Relaxed structures from a DFT study of these cases:
- a 2-atom Cu cluster on Cu(100)
- a single Cu adatom on Cu(100)
- a 3-atom Cu cluster on Cu(100)
- a 4-atom Cu cluster on Cu(100)
- a 5-atom Cu cluster on Cu(100)
- a 6-atom Cu cluster on Cu(100)

They can include metastable forms and reference structures, such as a clean host or a free molecule. Learned potentials proposed many of the starting structures, and made any amorphous part.

A slab (Cu85), relaxed in PBEsol with the first 32 atoms held:
85
Lattice="10.08 0 0 0 10.08 0 0 0 25.623" pbc="T T F"
Cu 0 0 2.002
Cu 2.52 0 2.002
Cu 5.04 0 2.002
Cu 7.56 0 2.002
Cu 0 2.52 2.002
Cu 2.52 2.52 2.002
Cu 5.04 2.52 2.002
Cu 7.56 2.52 2.002
Cu 0 5.04 2.002
Cu 2.52 5.04 2.002
Cu 5.04 5.04 2.002
Cu 7.56 5.04 2.002
Cu 0 7.56 2.002
Cu 2.52 7.56 2.002
Cu 5.04 7.56 2.002
Cu 7.56 7.56 2.002
Cu 1.26 1.26 3.783
Cu 3.78 1.26 3.783
Cu 6.3 1.26 3.783
Cu 8.82 1.26 3.783
Cu 1.26 3.78 3.783
Cu 3.78 3.78 3.783
Cu 6.3 3.78 3.783
Cu 8.82 3.78 3.783
Cu 1.26 6.3 3.783
Cu 3.78 6.3 3.783
Cu 6.3 6.3 3.783
Cu 8.82 6.3 3.783
Cu 1.26 8.82 3.783
Cu 3.78 8.82 3.783
Cu 6.3 8.82 3.783
Cu 8.82 8.82 3.783
Cu 0.001 0.001 5.571
Cu 2.52 0.006 5.562
Cu 5.039 0.001 5.571
Cu 7.56 0.002 5.571
Cu 0.006 2.52 5.562
Cu 2.52 2.52 5.573
Cu 5.034 2.52 5.562
Cu 7.56 2.52 5.56
Cu 0.001 5.039 5.571
Cu 2.52 5.034 5.562
Cu 5.039 5.039 5.571
Cu 7.56 5.038 5.571
Cu 0.002 7.56 5.571
Cu 2.52 7.56 5.56
Cu 5.038 7.56 5.571
Cu 7.56 7.56 5.572
Cu 6.297 1.264 7.348
Cu 8.823 1.264 7.348
Cu 6.297 3.776 7.348
Cu 8.823 3.776 7.348
Cu 1.264 6.297 7.348
Cu 3.776 6.297 7.348
Cu 1.264 8.823 7.348
Cu 3.776 8.823 7.348
Cu 1.26 1.26 7.363
Cu 3.781 1.26 7.364
Cu 1.26 3.78 7.364
Cu 3.78 3.78 7.364
Cu 6.294 6.294 7.352
Cu 8.826 6.294 7.352
Cu 6.294 8.826 7.352
Cu 8.826 8.826 7.352
Cu 7.56 7.56 9.043
Cu 0.017 0.017 9.113
Cu 5.023 0.017 9.114
Cu 7.56 0.072 9.115
Cu 2.52 2.52 9.088
Cu 5.045 2.52 9.088
Cu 7.56 2.52 9.086
Cu 10.076 2.52 9.088
Cu 0.017 5.023 9.114
Cu 2.52 5.044 9.088
Cu 5.023 5.023 9.114
Cu 7.56 4.968 9.115
Cu 0.072 7.56 9.115
Cu 2.52 7.56 9.086
Cu 4.968 7.56 9.115
Cu 2.52 10.076 9.088
Cu 6.309 6.309 10.723
Cu 8.811 6.309 10.723
Cu 6.309 8.811 10.723
Cu 8.811 8.811 10.722
Cu 7.56 7.56 12.324

A slab (Cu86), relaxed in r2SCAN+rVV10 with the first 32 atoms held:
86
Lattice="10.0709 0 0 0 10.0709 0 0 0 25.6" pbc="T T F"
Cu 0 0 2
Cu 2.518 0 2
Cu 5.035 0 2
Cu 7.553 0 2
Cu 0 2.518 2
Cu 2.518 2.518 2
Cu 5.035 2.518 2
Cu 7.553 2.518 2
Cu 0 5.035 2
Cu 2.518 5.035 2
Cu 5.035 5.035 2
Cu 7.553 5.035 2
Cu 0 7.553 2
Cu 2.518 7.553 2
Cu 5.035 7.553 2
Cu 7.553 7.553 2
Cu 1.259 1.259 3.78
Cu 3.777 1.259 3.78
Cu 6.294 1.259 3.78
Cu 8.812 1.259 3.78
Cu 1.259 3.777 3.78
Cu 3.777 3.777 3.78
Cu 6.294 3.777 3.78
Cu 8.812 3.777 3.78
Cu 1.259 6.294 3.78
Cu 3.777 6.294 3.78
Cu 6.294 6.294 3.78
Cu 8.812 6.294 3.78
Cu 1.259 8.812 3.78
Cu 3.777 8.812 3.78
Cu 6.294 8.812 3.78
Cu 8.812 8.812 3.78
Cu 0.004 0.004 5.565
Cu 2.514 0.004 5.565
Cu 5.035 0.003 5.564
Cu 7.554 0.003 5.564
Cu 0.004 2.518 5.568
Cu 2.514 2.518 5.568
Cu 5.032 2.518 5.561
Cu 7.557 2.518 5.56
Cu 0.004 5.032 5.566
Cu 2.514 5.032 5.566
Cu 5.035 5.032 5.564
Cu 7.554 5.032 5.564
Cu 0.006 7.553 5.563
Cu 2.511 7.553 5.563
Cu 5.033 7.553 5.56
Cu 7.556 7.553 5.56
Cu 6.295 1.258 7.347
Cu 6.295 3.777 7.347
Cu 3.769 6.289 7.336
Cu 6.294 6.288 7.337
Cu 8.819 6.289 7.336
Cu 3.769 8.817 7.336
Cu 6.294 8.819 7.337
Cu 8.819 8.818 7.336
Cu 1.259 1.252 7.373
Cu 3.775 1.257 7.355
Cu 8.815 1.257 7.355
Cu 1.259 3.784 7.372
Cu 3.775 3.778 7.355
Cu 8.814 3.778 7.355
Cu 1.259 6.294 7.36
Cu 1.259 8.813 7.36
Cu 0.007 0.01 9.131
Cu 2.511 0.01 9.131
Cu 5.036 0.06 9.13
Cu 7.553 0.06 9.13
Cu 2.521 2.518 9.09
Cu 5.041 2.518 9.086
Cu 7.55 2.518 9.086
Cu 10.069 2.518 9.09
Cu 0.007 5.025 9.131
Cu 2.51 5.025 9.131
Cu 5.036 4.976 9.13
Cu 7.552 4.976 9.13
Cu 0.045 7.553 9.136
Cu 2.473 7.553 9.136
Cu 5.026 7.553 9.06
Cu 7.562 7.553 9.06
Cu 3.829 6.324 10.737
Cu 8.759 6.324 10.737
Cu 3.829 8.782 10.737
Cu 8.759 8.783 10.737
Cu 6.294 6.319 10.757
Cu 6.294 8.788 10.757

A slab (Cu86), relaxed in r2SCAN+rVV10 with the first 32 atoms held:
86
Lattice="10.0709 0 0 0 10.0709 0 0 0 25.6" pbc="T T F"
Cu 0 0 2
Cu 2.518 0 2
Cu 5.035 0 2
Cu 7.553 0 2
Cu 0 2.518 2
Cu 2.518 2.518 2
Cu 5.035 2.518 2
Cu 7.553 2.518 2
Cu 0 5.035 2
Cu 2.518 5.035 2
Cu 5.035 5.035 2
Cu 7.553 5.035 2
Cu 0 7.553 2
Cu 2.518 7.553 2
Cu 5.035 7.553 2
Cu 7.553 7.553 2
Cu 1.259 1.259 3.78
Cu 3.777 1.259 3.78
Cu 6.294 1.259 3.78
Cu 8.812 1.259 3.78
Cu 1.259 3.777 3.78
Cu 3.777 3.777 3.78
Cu 6.294 3.777 3.78
Cu 8.812 3.777 3.78
Cu 1.259 6.294 3.78
Cu 3.777 6.294 3.78
Cu 6.294 6.294 3.78
Cu 8.812 6.294 3.78
Cu 1.259 8.812 3.78
Cu 3.777 8.812 3.78
Cu 6.294 8.812 3.78
Cu 8.812 8.812 3.78
Cu 0.006 0.002 5.561
Cu 2.517 0.002 5.569
Cu 5.03 0.004 5.558
Cu 7.553 0.004 5.557
Cu 0.001 2.515 5.568
Cu 2.518 2.512 5.563
Cu 5.032 2.515 5.568
Cu 7.553 2.513 5.568
Cu 0.003 5.034 5.568
Cu 2.516 5.036 5.56
Cu 5.034 5.036 5.571
Cu 7.555 5.033 5.568
Cu 0.004 7.553 5.565
Cu 2.518 7.559 5.557
Cu 5.033 7.554 5.564
Cu 7.553 7.554 5.566
Cu 1.263 3.772 7.346
Cu 6.286 3.767 7.345
Cu 8.818 3.766 7.345
Cu 1.261 6.301 7.35
Cu 3.772 6.296 7.342
Cu 6.29 6.3 7.345
Cu 8.824 6.301 7.345
Cu 6.29 8.822 7.335
Cu 8.819 8.817 7.332
Cu 8.815 1.25 7.353
Cu 1.249 1.254 7.37
Cu 3.776 1.264 7.363
Cu 6.295 1.254 7.353
Cu 3.774 3.776 7.351
Cu 1.256 8.814 7.359
Cu 3.776 8.814 7.353
Cu 7.556 5.031 9.041
Cu 0.001 0.009 9.136
Cu 2.517 -0.001 9.087
Cu 5.034 0.002 9.085
Cu 7.54 0.009 9.118
Cu 0.013 2.505 9.124
Cu 2.516 2.521 9.089
Cu 5.023 2.509 9.12
Cu 7.553 2.453 9.124
Cu 0.063 5.03 9.114
Cu 2.517 5.037 9.086
Cu 4.971 5.046 9.121
Cu 0.059 7.553 9.133
Cu 2.535 7.551 9.087
Cu 5.013 7.571 9.108
Cu 7.521 7.596 9.083
Cu 6.306 3.804 10.733
Cu 8.8 3.803 10.735
Cu 6.313 6.304 10.739
Cu 8.789 8.753 10.725
Cu 8.808 6.311 10.757
Cu 7.554 5.05 12.34

A slab (Cu86), relaxed in RPBE with the first 32 atoms held:
86
Lattice="10.3891 0 0 0 10.3891 0 0 0 26.409" pbc="T T F"
Cu 0 0 2.063
Cu 2.598 0 2.063
Cu 5.194 0 2.063
Cu 7.792 0 2.063
Cu 0 2.598 2.063
Cu 2.598 2.598 2.063
Cu 5.194 2.598 2.063
Cu 7.792 2.598 2.063
Cu 0 5.194 2.063
Cu 2.598 5.194 2.063
Cu 5.194 5.194 2.063
Cu 7.792 5.194 2.063
Cu 0 7.792 2.063
Cu 2.598 7.792 2.063
Cu 5.194 7.792 2.063
Cu 7.792 7.792 2.063
Cu 1.299 1.299 3.9
Cu 3.896 1.299 3.9
Cu 6.493 1.299 3.9
Cu 9.091 1.299 3.9
Cu 1.299 3.896 3.9
Cu 3.896 3.896 3.9
Cu 6.493 3.896 3.9
Cu 9.091 3.896 3.9
Cu 1.299 6.493 3.9
Cu 3.896 6.493 3.9
Cu 6.493 6.493 3.9
Cu 9.091 6.493 3.9
Cu 1.299 9.091 3.9
Cu 3.896 9.091 3.9
Cu 6.493 9.091 3.9
Cu 9.091 9.091 3.9
Cu 0.004 0.004 5.739
Cu 2.594 0.004 5.739
Cu 5.194 0.003 5.737
Cu 7.793 0.003 5.737
Cu 0.004 2.597 5.741
Cu 2.593 2.597 5.741
Cu 5.191 2.597 5.734
Cu 7.795 2.598 5.733
Cu 0.004 5.191 5.739
Cu 2.594 5.191 5.739
Cu 5.194 5.192 5.738
Cu 7.793 5.192 5.737
Cu 0.007 7.792 5.736
Cu 2.591 7.792 5.736
Cu 5.192 7.792 5.733
Cu 7.795 7.792 5.733
Cu 1.299 1.291 7.602
Cu 3.894 1.297 7.583
Cu 6.494 1.298 7.575
Cu 9.093 1.297 7.583
Cu 1.299 3.903 7.601
Cu 3.894 3.898 7.583
Cu 6.493 3.897 7.575
Cu 9.093 3.898 7.583
Cu 1.299 6.493 7.589
Cu 3.889 6.488 7.564
Cu 6.493 6.486 7.565
Cu 9.098 6.488 7.564
Cu 1.299 9.091 7.589
Cu 3.889 9.096 7.564
Cu 6.493 9.098 7.565
Cu 9.098 9.096 7.564
Cu 5.185 7.792 9.335
Cu 7.801 7.792 9.335
Cu 0.007 0.011 9.408
Cu 2.59 0.01 9.408
Cu 5.195 0.062 9.407
Cu 7.791 0.062 9.407
Cu 2.601 2.597 9.366
Cu 5.2 2.598 9.362
Cu 7.789 2.598 9.362
Cu 10.387 2.597 9.366
Cu 5.195 5.133 9.407
Cu 7.791 5.133 9.407
Cu 0.007 5.184 9.408
Cu 2.59 5.184 9.408
Cu 0.046 7.792 9.413
Cu 2.551 7.792 9.414
Cu 3.95 6.524 11.065
Cu 6.493 6.519 11.085
Cu 9.036 6.524 11.065
Cu 3.95 9.06 11.065
Cu 6.493 9.066 11.085
Cu 9.036 9.06 11.065

A slab (Cu86), relaxed in PBEsol with the first 32 atoms held:
86
Lattice="10.08 0 0 0 10.08 0 0 0 25.623" pbc="T T F"
Cu 0 0 2.002
Cu 2.52 0 2.002
Cu 5.04 0 2.002
Cu 7.56 0 2.002
Cu 0 2.52 2.002
Cu 2.52 2.52 2.002
Cu 5.04 2.52 2.002
Cu 7.56 2.52 2.002
Cu 0 5.04 2.002
Cu 2.52 5.04 2.002
Cu 5.04 5.04 2.002
Cu 7.56 5.04 2.002
Cu 0 7.56 2.002
Cu 2.52 7.56 2.002
Cu 5.04 7.56 2.002
Cu 7.56 7.56 2.002
Cu 1.26 1.26 3.783
Cu 3.78 1.26 3.783
Cu 6.3 1.26 3.783
Cu 8.82 1.26 3.783
Cu 1.26 3.78 3.783
Cu 3.78 3.78 3.783
Cu 6.3 3.78 3.783
Cu 8.82 3.78 3.783
Cu 1.26 6.3 3.783
Cu 3.78 6.3 3.783
Cu 6.3 6.3 3.783
Cu 8.82 6.3 3.783
Cu 1.26 8.82 3.783
Cu 3.78 8.82 3.783
Cu 6.3 8.82 3.783
Cu 8.82 8.82 3.783
Cu 0.004 0.004 5.568
Cu 2.517 0.004 5.568
Cu 5.04 0.003 5.567
Cu 7.561 0.003 5.567
Cu 0.004 2.52 5.571
Cu 2.516 2.52 5.571
Cu 5.037 2.52 5.563
Cu 7.563 2.52 5.563
Cu 0.004 5.036 5.569
Cu 2.516 5.036 5.569
Cu 5.039 5.037 5.568
Cu 7.561 5.037 5.567
Cu 0.006 7.56 5.566
Cu 2.514 7.56 5.566
Cu 5.037 7.56 5.563
Cu 7.563 7.56 5.563
Cu 3.773 6.295 7.339
Cu 6.3 6.293 7.341
Cu 8.827 6.295 7.339
Cu 3.773 8.825 7.339
Cu 6.3 8.827 7.341
Cu 8.827 8.825 7.339
Cu 1.26 1.253 7.376
Cu 3.778 1.258 7.359
Cu 6.3 1.26 7.35
Cu 8.822 1.259 7.359
Cu 1.26 3.787 7.376
Cu 3.778 3.782 7.359
Cu 6.3 3.78 7.35
Cu 8.822 3.782 7.359
Cu 1.26 6.299 7.364
Cu 1.26 8.821 7.364
Cu 0.007 0.01 9.131
Cu 2.513 0.01 9.132
Cu 5.04 0.06 9.131
Cu 7.559 0.06 9.13
Cu 2.523 2.52 9.091
Cu 5.045 2.52 9.087
Cu 7.557 2.52 9.087
Cu 10.078 2.52 9.091
Cu 0.007 5.03 9.132
Cu 2.513 5.03 9.132
Cu 5.04 4.98 9.13
Cu 7.559 4.98 9.13
Cu 0.044 7.56 9.137
Cu 2.475 7.56 9.137
Cu 5.031 7.56 9.061
Cu 7.569 7.56 9.061
Cu 3.832 6.329 10.739
Cu 8.767 6.33 10.739
Cu 3.833 8.79 10.739
Cu 8.767 8.79 10.739
Cu 6.3 6.325 10.759
Cu 6.3 8.796 10.759

A slab (Cu86), relaxed in RPBE with the first 32 atoms held:
86
Lattice="10.3891 0 0 0 10.3891 0 0 0 26.409" pbc="T T F"
Cu 0 0 2.063
Cu 2.598 0 2.063
Cu 5.194 0 2.063
Cu 7.792 0 2.063
Cu 0 2.598 2.063
Cu 2.598 2.598 2.063
Cu 5.194 2.598 2.063
Cu 7.792 2.598 2.063
Cu 0 5.194 2.063
Cu 2.598 5.194 2.063
Cu 5.194 5.194 2.063
Cu 7.792 5.194 2.063
Cu 0 7.792 2.063
Cu 2.598 7.792 2.063
Cu 5.194 7.792 2.063
Cu 7.792 7.792 2.063
Cu 1.299 1.299 3.9
Cu 3.896 1.299 3.9
Cu 6.493 1.299 3.9
Cu 9.091 1.299 3.9
Cu 1.299 3.896 3.9
Cu 3.896 3.896 3.9
Cu 6.493 3.896 3.9
Cu 9.091 3.896 3.9
Cu 1.299 6.493 3.9
Cu 3.896 6.493 3.9
Cu 6.493 6.493 3.9
Cu 9.091 6.493 3.9
Cu 1.299 9.091 3.9
Cu 3.896 9.091 3.9
Cu 6.493 9.091 3.9
Cu 9.091 9.091 3.9
Cu 0.006 0.002 5.734
Cu 2.596 0.002 5.743
Cu 5.189 0.004 5.731
Cu 7.792 0.004 5.73
Cu 0.001 2.594 5.741
Cu 2.598 2.591 5.736
Cu 5.191 2.594 5.741
Cu 7.792 2.593 5.742
Cu 0.003 5.193 5.741
Cu 2.595 5.195 5.733
Cu 5.193 5.196 5.744
Cu 7.794 5.192 5.742
Cu 0.005 7.792 5.738
Cu 2.597 7.798 5.73
Cu 5.192 7.793 5.737
Cu 7.792 7.793 5.739
Cu 1.289 1.294 7.599
Cu 3.896 1.304 7.592
Cu 6.494 1.294 7.581
Cu 9.094 1.29 7.581
Cu 1.303 3.891 7.574
Cu 3.894 3.895 7.579
Cu 6.485 3.886 7.573
Cu 9.097 3.885 7.573
Cu 1.301 6.5 7.578
Cu 3.892 6.495 7.57
Cu 6.489 6.499 7.573
Cu 9.103 6.5 7.573
Cu 1.296 9.092 7.588
Cu 3.895 9.093 7.581
Cu 6.488 9.101 7.562
Cu 9.098 9.096 7.56
Cu 7.795 5.19 9.316
Cu 0.001 0.009 9.413
Cu 2.597 -0.001 9.363
Cu 5.193 0.002 9.361
Cu 7.778 0.01 9.395
Cu 7.792 2.53 9.401
Cu 0.013 2.584 9.401
Cu 2.596 2.601 9.365
Cu 5.181 2.589 9.397
Cu 0.065 5.189 9.39
Cu 2.596 5.197 9.362
Cu 5.128 5.206 9.397
Cu 0.06 7.792 9.41
Cu 2.615 7.789 9.362
Cu 5.172 7.81 9.385
Cu 7.758 7.836 9.358
Cu 6.505 3.924 11.06
Cu 9.078 3.923 11.062
Cu 6.512 6.504 11.067
Cu 9.087 6.511 11.086
Cu 9.067 9.029 11.053
Cu 7.793 5.21 12.718

A slab (Cu86), relaxed in PBEsol with the first 32 atoms held:
86
Lattice="10.08 0 0 0 10.08 0 0 0 25.623" pbc="T T F"
Cu 0 0 2.002
Cu 2.52 0 2.002
Cu 5.04 0 2.002
Cu 7.56 0 2.002
Cu 0 2.52 2.002
Cu 2.52 2.52 2.002
Cu 5.04 2.52 2.002
Cu 7.56 2.52 2.002
Cu 0 5.04 2.002
Cu 2.52 5.04 2.002
Cu 5.04 5.04 2.002
Cu 7.56 5.04 2.002
Cu 0 7.56 2.002
Cu 2.52 7.56 2.002
Cu 5.04 7.56 2.002
Cu 7.56 7.56 2.002
Cu 1.26 1.26 3.783
Cu 3.78 1.26 3.783
Cu 6.3 1.26 3.783
Cu 8.82 1.26 3.783
Cu 1.26 3.78 3.783
Cu 3.78 3.78 3.783
Cu 6.3 3.78 3.783
Cu 8.82 3.78 3.783
Cu 1.26 6.3 3.783
Cu 3.78 6.3 3.783
Cu 6.3 6.3 3.783
Cu 8.82 6.3 3.783
Cu 1.26 8.82 3.783
Cu 3.78 8.82 3.783
Cu 6.3 8.82 3.783
Cu 8.82 8.82 3.783
Cu 0.006 0.002 5.564
Cu 2.519 0.002 5.572
Cu 5.034 0.004 5.561
Cu 7.56 0.004 5.56
Cu 0.001 2.517 5.571
Cu 2.521 2.514 5.566
Cu 5.037 2.517 5.571
Cu 7.56 2.516 5.571
Cu 0.003 5.038 5.571
Cu 2.518 5.04 5.563
Cu 5.039 5.041 5.574
Cu 7.562 5.038 5.571
Cu 0.004 7.56 5.568
Cu 2.52 7.565 5.56
Cu 5.038 7.561 5.567
Cu 7.56 7.561 5.569
Cu 1.264 3.775 7.35
Cu 6.292 3.771 7.348
Cu 8.826 3.769 7.348
Cu 3.776 6.302 7.346
Cu 6.296 6.306 7.349
Cu 8.832 6.306 7.348
Cu 6.295 8.83 7.338
Cu 8.827 8.825 7.336
Cu 1.25 1.255 7.374
Cu 3.78 1.265 7.367
Cu 6.301 1.255 7.357
Cu 8.823 1.251 7.356
Cu 3.778 3.779 7.355
Cu 1.262 6.307 7.353
Cu 1.257 8.822 7.363
Cu 3.779 8.822 7.356
Cu 7.563 5.035 9.042
Cu 0.001 0.009 9.136
Cu 2.519 -0.001 9.088
Cu 5.038 0.002 9.086
Cu 7.547 0.009 9.119
Cu 0.013 2.507 9.125
Cu 2.519 2.524 9.09
Cu 5.027 2.512 9.12
Cu 7.56 2.455 9.125
Cu 0.063 5.035 9.114
Cu 2.519 5.042 9.087
Cu 4.976 5.051 9.121
Cu 0.059 7.56 9.133
Cu 2.537 7.557 9.087
Cu 5.018 7.577 9.109
Cu 7.527 7.603 9.083
Cu 6.312 3.807 10.735
Cu 8.808 3.807 10.737
Cu 6.319 6.31 10.742
Cu 8.797 8.761 10.727
Cu 8.816 6.317 10.759
Cu 7.561 5.055 12.343
